Relaxed structures from a DFT study of SO2 adsorbed on α-cristobalite SiO2(101) with 2.4 OSiMe3 and 2.4 OH per nm²

They can include metastable forms and reference structures, such as a clean host or a free molecule. Learned potentials proposed many of the starting structures, and made any amorphous part.

A slab (C12H48O66SSi36), relaxed in r2SCAN+rVV10 with the first 40 atoms held:
163
Lattice="12.8567 0 0 -2.0524 12.6918 0 0 0 29" pbc="T T F"
H 7.08 2.814 5
H 3.353 5.987 5
H -0.375 9.16 5
H 8.755 12.333 5
H 1.73 0.184 5.474
H 10.859 3.357 5.474
H 7.132 6.53 5.474
H 3.405 9.703 5.474
O 5.86 1.102 6.332
O 2.133 4.275 6.332
O 11.262 7.448 6.332
O 7.535 10.621 6.332
Si 6.589 2.542 6.355
Si 2.862 5.715 6.355
Si -0.866 8.888 6.355
Si 8.264 12.061 6.355
Si 2.254 0.294 6.843
O 9.267 0.518 6.773
Si 11.383 3.467 6.843
O 5.539 3.691 6.773
Si 7.656 6.64 6.843
O 1.812 6.864 6.773
Si 3.929 9.813 6.843
O 10.941 10.037 6.773
O 0 2.816 6.898
O 9.129 5.989 6.898
O 5.402 9.162 6.898
O 1.675 12.335 6.898
Si 5.232 0.017 7.345
O 2.383 1.84 7.29
Si 1.505 3.19 7.345
O 11.512 5.013 7.29
Si 10.634 6.363 7.345
O 7.785 8.186 7.29
Si 6.907 9.536 7.345
O 4.058 11.358 7.29
O 7.806 2.577 7.414
O 4.078 5.75 7.414
O 0.351 8.923 7.414
O 9.48 12.096 7.414
Si 9.104 1.723 7.834
Si 5.377 4.892 7.847
Si 1.649 8.068 7.842
O 10.411 2.671 7.866
O 6.682 5.845 7.865
O 2.957 9.016 7.866
Si 10.778 11.235 7.853
O -0.774 12.19 7.865
O 5.266 0.631 8.839
O 1.533 3.802 8.847
O 10.671 7.003 8.826
O 6.934 10.156 8.847
O 8.88 1.126 9.31
O 5.182 4.3 9.336
O 1.44 7.481 9.328
O 10.586 10.636 9.342
O 9.613 5.058 10.211
O 5.876 8.223 10.241
Si 4.845 0.187 10.332
O 0.51 1.872 10.29
Si 1.133 3.36 10.35
Si 10.245 6.543 10.312
Si 6.514 9.706 10.341
O 2.134 11.403 10.267
O 11.106 0.586 10.633
Si 9.607 1.161 10.747
O 7.375 3.769 10.735
O 3.636 6.931 10.696
Si 5.863 4.327 10.802
Si 2.136 7.515 10.784
O -0.105 10.097 10.779
Si -1.616 10.662 10.823
O 3.743 1.211 10.916
O 9.135 7.552 10.902
O 0.018 4.364 10.957
O 5.407 10.706 10.97
O 6.137 0.239 11.295
Si 12.559 0.879 11.284
O 9.684 2.668 11.337
O 2.419 3.43 11.321
Si 8.875 4.065 11.26
O 11.537 6.594 11.274
Si 5.115 7.232 11.271
O 7.779 9.742 11.34
Si 1.389 10.414 11.315
O 5.918 5.837 11.394
O 2.2 9.016 11.389
O -1.554 12.173 11.404
O 8.75 0.225 11.729
O 5 3.388 11.784
Si -0.09 5.715 11.839
O 1.274 6.574 11.763
O 10.357 9.732 11.801
Si 3.64 2.517 11.865
Si 9.01 8.842 11.877
Si 5.33 12.066 11.853
O 12.455 1.484 12.783
O 8.919 4.686 12.757
O 5.086 7.871 12.765
O 1.413 11.028 12.817
H 12.068 2.356 12.905
H 8.437 5.501 12.926
H 4.795 8.785 12.853
H 1.057 11.911 12.961
O 3.385 2.031 13.374
O -0.35 5.346 13.386
O 8.757 8.333 13.371
O 5.142 11.729 13.412
H 7.598 2.165 13.51
H 0.022 8.388 13.461
H 5.926 1.785 13.924
H 11.183 8.166 13.875
H 3.583 5.072 14.022
H 9.877 0.441 14.258
C 6.952 1.752 14.29
H 6.796 6.138 14.346
C -0.657 8.055 14.25
H 6.514 9.982 14.313
H 0.832 3.519 14.376
H 5.074 4.279 14.556
H 3.427 7.788 14.628
Si 7.489 0.024 14.736
Si -0.292 6.308 14.727
C 4.016 4.42 14.786
H 1.976 8.843 14.784
Si 3.142 2.776 14.853
Si 8.107 8.154 14.887
C 9.312 0.078 15.12
C 1.319 2.922 15.146
H 8.35 5.642 15.053
C 7.555 6.387 15.094
H 5.703 8.645 15.119
H -0.533 8.721 15.107
C 6.614 9.242 15.108
H 0.851 1.935 15.161
H 7.029 2.422 15.151
O 1.31 6.185 15.222
C 2.759 8.303 15.318
H 7.674 11.805 15.412
H 3.94 4.941 15.744
H 10.433 5.551 15.687
H 3.402 11.863 15.836
H 9.489 0.777 15.943
C 11.477 5.546 16.004
H 3.317 8.986 15.958
H 9.738 9.66 15.964
H 3.451 0.674 16.115
H 4.939 1.626 16.144
H 1.14 3.407 16.109
H 7.07 6.286 16.07
C 9.381 8.643 16.149
H 6.681 9.778 16.056
C 4.447 11.985 16.129
C 3.853 1.688 16.181
H 11.772 4.506 16.162
H 10.249 7.988 16.18
S 2.004 7.075 16.398
H 4.836 11.002 16.4
H 11.562 6.077 16.953
H 4.475 12.613 17.022
O 0.949 7.78 17.142
H 8.923 8.632 17.142
H 3.573 2.085 17.16
